Relaxed surfaces of MoO3 (C2)

Miller indices refer to the conventional cell with roughly a = 16.8 Å, b = 4.1 Å, c = 22.2 Å, beta = 111.0°. A slab's termination, or an adsorbate's site, needn't be the most stable one. Unless it was free, the lattice is the bulk crystal's, which may come from another functional.

A (001) slab (12 Mo and 36 O atoms), relaxed in r2SCAN:
48
Lattice="4.1107 0 0 2.0554 8.3869 0 0 0 34.701" pbc="T T F"
O 1.818 2.325 7.543
O 4.041 6.6 7.499
O 3.88 3.941 8.79
Mo 2.793 2.434 8.905
Mo 4.26 5.795 8.942
O 3.716 1.023 8.962
O 1.873 5.65 9.117
O 3.857 6.934 10.384
O 1.784 2.511 10.536
O 3.689 4.73 11.946
Mo 2.174 1.866 12.243
O 3.879 1.885 12.224
Mo 3.468 6.393 12.168
O 1.758 6.583 12.23
O 1.799 0.19 12.44
O 1.8 2.846 13.737
O 3.832 6.515 14.085
O 1.773 0.801 15.465
O 3.861 2.793 15.626
Mo 3.453 7.49 15.582
O 5.86 7.499 15.594
Mo 2.149 2.986 15.656
O 1.926 4.647 15.788
O 3.851 6.753 17.207
O 1.795 2.533 17.494
O 3.981 4.639 18.913
Mo 4.204 6.3 19.045
Mo 1.397 1.796 19.119
O 3.804 1.787 19.107
O 1.806 6.493 19.075
O 1.773 0.098 19.236
O 1.777 2.771 20.616
O 3.856 6.44 20.964
O 1.799 0.709 22.261
O 3.813 2.704 22.471
Mo 1.413 2.893 22.533
O 1.824 7.402 22.477
Mo 4.229 7.42 22.458
O 1.634 4.556 22.755
O 3.84 6.775 24.165
O 1.802 2.352 24.317
O 3.928 3.637 25.584
O 5.772 8.263 25.739
Mo 2.205 3.491 25.759
Mo 4.849 6.853 25.796
O 1.825 5.345 25.911
O 1.986 2.686 27.202
O 3.873 6.961 27.158

A (110) slab (36 Mo and 108 O atoms), relaxed in r2SCAN with the first 67 atoms held:
144
Lattice="8.6351 0 0 0.9259 20.7853 0 0 0 29.2431" pbc="T T F"
O 3.132 11.503 11.555
O 3.243 4.583 11.785
O 6.707 18.767 11.935
O 5.857 10.18 12.009
O 7.645 8.076 12.054
O 4.965 1.305 12.189
Mo 4.686 11.564 12.373
O 5.364 13.221 12.485
O 8.961 15.062 12.513
O 3.465 15.144 12.803
O 8.576 0.938 12.893
O 0.802 11.301 12.853
Mo 5.148 15.187 12.865
O 1.614 18.374 12.922
O 6.156 4.581 12.991
O 1.829 8.19 13.119
O 1.067 4.206 13.361
O 5.472 16.967 13.567
Mo 6.301 18.585 13.582
O 5.42 8.246 13.71
O 2.67 1.419 13.873
O 5.279 20.071 13.913
O 4.255 11.306 14.001
O 6.883 14.718 14.001
O 7.241 11.482 14.39
O 7.86 18.517 14.358
O 6.428 0.819 14.515
Mo 8.171 0.819 14.545
Mo 4.217 1.141 14.469
O 4.828 2.977 14.53
Mo 8.905 11.233 14.48
O 0.69 13.187 14.721
O 0.727 16.322 14.739
O 8.935 9.343 14.815
Mo 8.429 14.748 14.846
O 0.645 6.248 14.938
Mo 0.746 4.238 15.032
O 4.738 6.065 15.067
O 1.278 20.041 15.051
O 0.21 2.379 15.19
O 4.652 15.155 15.242
Mo 5.54 4.47 15.322
O 7.299 4.579 15.303
Mo 1.22 18.115 15.281
Mo 1.229 7.869 15.435
O 2.981 8.003 15.448
Mo 5.139 8.013 15.384
O 2.878 17.878 15.426
O 2.154 11.14 15.531
O 2.264 4.22 15.761
O 5.728 18.404 15.911
O 6.666 7.713 16.03
O 4.879 9.817 15.985
O 3.986 0.942 16.165
Mo 3.707 11.201 16.349
O 4.386 12.858 16.461
O 7.982 14.699 16.489
O 8.458 10.938 16.829
O 2.486 14.781 16.779
Mo 4.169 14.824 16.841
O 7.598 0.575 16.869
O 9.271 18.011 16.898
O 5.178 4.218 16.967
O 0.85 7.827 17.096
O 8.724 3.843 17.337
O 4.493 16.605 17.543
Mo 5.322 18.222 17.558
O 7.009 15.794 7.445
O 7.626 19.156 7.848
O 5.051 14.677 8.833
O 0.902 1.356 8.863
O 1.825 11.535 8.879
Mo 6.413 15.643 9.006
O 2.069 4.356 9.397
O 6.146 17.483 9.444
Mo 7.251 18.968 9.465
O 3.744 1.718 9.795
O 6.443 8.777 9.782
O 6.386 20.518 9.844
O 7.991 14.916 9.864
O 8.843 18.641 10.193
O 7.34 1.357 10.402
O 5.731 3.423 10.386
O 8.295 11.867 10.39
Mo 0.475 1.214 10.472
Mo 5.247 1.548 10.531
Mo 1.303 11.489 10.469
O 1.693 16.571 10.59
O 1.337 9.555 10.662
O 1.787 13.548 10.683
O 1.554 6.538 10.904
Mo 0.846 15.016 10.908
O 2.078 20.305 10.891
Mo 1.731 4.538 11.027
O 8.178 4.81 11.049
O 5.746 6.419 10.957
O 3.686 18.195 11.172
O 1.224 2.646 11.25
Mo 6.447 4.822 11.339
O 3.892 8.297 11.258
O 5.711 15.582 11.294
Mo 2.028 18.46 11.27
Mo 6.124 8.373 11.377
Mo 2.154 8.133 11.462
O 4.451 7.713 17.598
O 3.214 10.873 17.935
O 1.67 0.952 17.973
O 4.295 19.595 18.065
O 5.636 14.385 18.151
Mo 7.205 0.507 18.527
Mo 8.14 10.974 18.528
O 6.78 18.171 18.505
O 5.457 0.434 18.645
Mo 3.225 0.738 18.607
O 3.823 2.578 18.614
O 8.276 12.994 18.665
O 6.476 11.101 18.801
O 8.21 15.992 18.819
O 8.095 5.965 18.89
Mo 8.197 4.017 18.963
O 8.149 9.058 18.986
Mo 7.26 14.442 18.984
O 3.625 5.54 19.08
O 8.833 19.775 19.216
O 7.75 2.055 19.26
Mo 4.009 7.545 19.262
O 1.85 17.511 19.391
Mo 8.822 17.777 19.385
Mo 4.479 4.026 19.517
O 6.29 4.166 19.523
O 1.973 7.416 19.635
Mo 8.823 7.49 19.611
O 1.019 11.05 19.718
O 3.753 9.266 19.887
O 0.89 3.943 19.988
O 5.403 7.167 20.132
O 2.974 0.501 20.241
O 3.639 12.278 20.275
Mo 2.759 10.841 20.389
O 6.889 14.366 20.609
O 8.377 17.696 20.994
O 4.092 3.739 21.114
O 8.402 7.454 21.225
O 2.528 10.592 22.034

A (20-1) slab (24 Mo and 72 O atoms), relaxed in r2SCAN:
96
Lattice="4.1107 0 0 2.0554 20.7041 0 0 0 32.2689" pbc="T T F"
O 1.407 8.414 7.185
O 1.83 4.856 7.572
O 4.352 18.351 7.831
Mo 1.646 8.467 8.835
O 3.362 8.551 8.984
Mo 1.53 4.848 9.215
O 3.942 4.652 9.343
O 1.454 6.752 9.519
O 1.041 10.212 9.467
Mo 4.597 18.631 9.46
O 4.199 20.499 9.528
O 1.976 2.909 9.558
O 2.202 18.638 9.647
O 4.749 13.58 9.993
O 4.44 16.693 9.989
O 2.878 11.748 10.236
O 4.105 1.285 10.399
Mo 1.704 1.363 10.427
Mo 4.598 11.691 10.409
Mo 4.888 15.196 10.877
O 2.483 15.267 10.905
O 2.238 4.929 11.303
O 4.106 18.807 11.613
O 2.623 8.626 11.856
O 2.075 1.456 12.131
O 4.834 11.46 12.054
O 4.436 15.133 12.575
O 4.376 4.907 12.982
Mo 2.673 4.982 12.988
O 2.01 18.877 13.313
Mo 3.716 18.86 13.314
Mo 2.386 8.583 13.528
O 2.446 6.624 13.729
O 4.791 8.624 13.696
O 2.223 3.469 13.937
O 2.876 10.393 13.936
O 4.204 1.569 14.14
O 3.22 13.483 14.185
O 4.045 17.282 14.161
O 4.14 20.414 14.165
Mo 2.493 1.607 14.339
Mo 3.589 15.43 14.534
O 1.912 15.7 14.509
Mo 3.392 11.847 14.94
O 5.092 11.739 14.974
O 2.967 8.364 15.635
O 2.274 1.687 16.004
O 3.952 4.924 16.103
O 3.952 15.233 16.166
O 2.274 18.471 16.265
O 2.967 11.794 16.634
Mo 3.392 8.31 17.329
O 0.982 8.418 17.295
Mo 3.589 4.727 17.734
O 1.912 4.458 17.76
Mo 2.493 18.551 17.93
O 4.045 2.876 18.108
O 3.22 6.674 18.084
O 4.204 18.589 18.129
O 2.085 20.448 18.104
O 2.876 9.764 18.332
O 2.223 16.689 18.332
O 2.446 13.534 18.54
O 4.791 11.533 18.573
Mo 2.386 11.575 18.741
O 2.01 1.281 18.956
Mo 3.716 1.297 18.955
Mo 2.673 15.176 19.281
O 4.376 15.25 19.287
O 4.436 5.025 19.694
O 2.075 18.701 20.138
O 4.834 8.698 20.215
O 2.623 11.532 20.413
O 4.106 1.351 20.656
O 2.238 15.229 20.966
O 2.483 4.891 21.363
Mo 0.777 4.962 21.392
Mo 5.815 18.794 21.842
Mo 4.598 8.467 21.86
O 4.105 18.872 21.87
O 2.878 8.41 22.033
O 4.44 3.465 22.279
O 4.749 6.578 22.276
O 2.202 1.52 22.622
O 1.976 17.248 22.711
O 2.144 20.363 22.741
Mo 0.486 1.527 22.809
O 1.041 9.945 22.802
O 1.454 13.406 22.75
O 3.942 15.506 22.926
Mo 1.53 15.309 23.054
O 3.362 11.606 23.285
Mo 1.646 11.691 23.433
O 0.242 1.807 24.438
O 1.83 15.302 24.697
O 1.407 11.744 25.084

A (11-1) slab (36 Mo and 108 O atoms), relaxed in r2SCAN with the first 67 atoms held:
144
Lattice="8.6351 0 0 -0.0525 20.8059 0 0 0 29.4164" pbc="T T F"
O 2.309 0.097 11.75
O 7.861 15.477 11.736
O 2.807 8.901 12.119
O 1.706 17.193 12.154
Mo 2.199 19.057 12.344
O 5.234 12.128 12.388
O 5.943 1.965 12.521
O 3.857 18.851 12.531
Mo 0.773 15.668 12.56
O 7.135 5.335 12.682
O 6.398 9.069 12.688
O 8.22 12.375 12.737
O 1.668 14.112 12.735
Mo 1.249 12.148 12.873
O 5.631 16.143 12.871
O 6.707 19.46 12.907
O 2.046 5.037 13.117
O 0.92 1.74 13.282
O 1.279 10.357 13.562
O 3.132 12.258 13.922
O 1.614 19.264 13.951
O 3.648 2.399 14.152
O 0.325 15.934 14.182
O 1.624 7.342 14.274
O 5.716 7.188 14.436
O 3.959 9.163 14.44
Mo 6.117 9.16 14.375
O 5.806 4.054 14.5
Mo 2.208 9.028 14.453
O 5.364 14.122 14.507
O 3.465 16.07 14.451
Mo 5.148 16.124 14.503
O 5.331 0.313 14.599
O 5.857 11.046 14.62
Mo 6.301 19.597 14.558
Mo 4.686 12.474 14.713
Mo 5.195 2.24 14.79
Mo 1.724 5.388 14.751
Mo 0.514 1.938 14.927
O 7.406 1.933 14.897
O 5.472 18.006 14.852
Mo 6.519 5.67 14.991
O 8.278 5.774 14.952
O 7.645 8.989 15.066
O 0.802 12.307 15.234
O 1.188 3.593 15.261
O 7.86 19.678 15.333
O 3.243 5.509 15.47
O 1.33 0.501 15.722
O 6.883 15.881 15.708
O 1.829 9.305 16.091
O 0.727 17.597 16.127
Mo 1.22 19.46 16.316
O 4.255 12.532 16.361
O 4.965 2.369 16.493
Mo 8.429 16.072 16.532
O 2.878 19.255 16.503
O 6.156 5.738 16.655
O 5.42 9.473 16.66
O 7.241 12.779 16.709
O 0.69 14.516 16.707
Mo 0.27 12.551 16.845
O 4.652 16.547 16.843
O 5.728 19.864 16.879
O 1.067 5.44 17.089
O 8.576 2.143 17.254
O 0.3 10.761 17.534
O 3.061 11.44 7.347
O 7.273 8.844 8.605
O 1.193 12.605 8.8
Mo 2.526 11.592 8.927
O 6.749 15.913 8.938
O 7.648 19.027 8.859
O 2.898 4.456 9.09
O 1.921 1.277 9.313
O 2.22 9.759 9.39
O 4.126 12.251 9.779
O 4.795 1.997 10.049
O 4.796 8.69 10.216
O 6.725 6.819 10.346
O 2.508 6.868 10.255
Mo 7.013 8.781 10.256
O 6.785 3.717 10.359
O 6.634 10.761 10.365
O 4.515 15.596 10.38
Mo 3.068 8.531 10.488
O 6.499 13.735 10.49
Mo 6.183 15.832 10.513
Mo 7.363 19.216 10.496
O 6.392 20.783 10.525
Mo 2.694 4.876 10.697
O 8.35 1.662 10.791
O 0.523 5.244 10.751
Mo 5.673 12.217 10.759
Mo 1.488 1.518 10.91
Mo 6.267 1.859 10.854
O 8.571 8.767 10.913
O 6.404 17.713 10.88
Mo 7.425 5.281 11.014
O 0.367 19.229 11.178
O 2.229 3.118 11.322
O 4.266 5.078 11.296
O 1.833 11.775 11.3
O 0.612 19.716 17.889
O 1.866 12.727 18.134
O 7.887 16.406 18.098
O 2.658 2.731 18.24
O 0.355 7.793 18.151
Mo 4.875 9.436 18.294
O 4.61 7.46 18.359
O 4.37 14.359 18.428
Mo 1.065 9.396 18.534
Mo 4.343 16.418 18.542
Mo 5.307 19.938 18.532
O 4.799 4.436 18.576
O 2.855 9.325 18.635
Mo 0.518 5.831 18.67
O 4.503 11.286 18.664
O 4.347 0.619 18.784
Mo 8.175 2.374 18.896
Mo 4.198 2.575 18.925
Mo 3.518 12.848 18.853
O 2.687 16.386 18.871
O 4.529 18.373 18.94
O 6.428 2.366 19.026
Mo 5.434 6.032 19.135
O 7.247 6.161 19.161
O 6.229 9.338 19.286
O 0.135 4.051 19.35
O 6.782 20.089 19.442
O 1.841 6.151 19.654
O 0.212 1.036 19.842
O 5.684 16.181 19.848
O 0.604 9.729 20.102
O 8.353 18.018 20.173
Mo 0.207 19.836 20.393
O 1.89 19.757 20.429
O 3.249 12.95 20.496
O 8.358 15.05 20.463
O 3.934 2.717 20.568
Mo 7.414 16.445 20.615
O 5.014 6.114 20.746
O 8.393 20.122 21.98
O 7.105 16.602 22.256
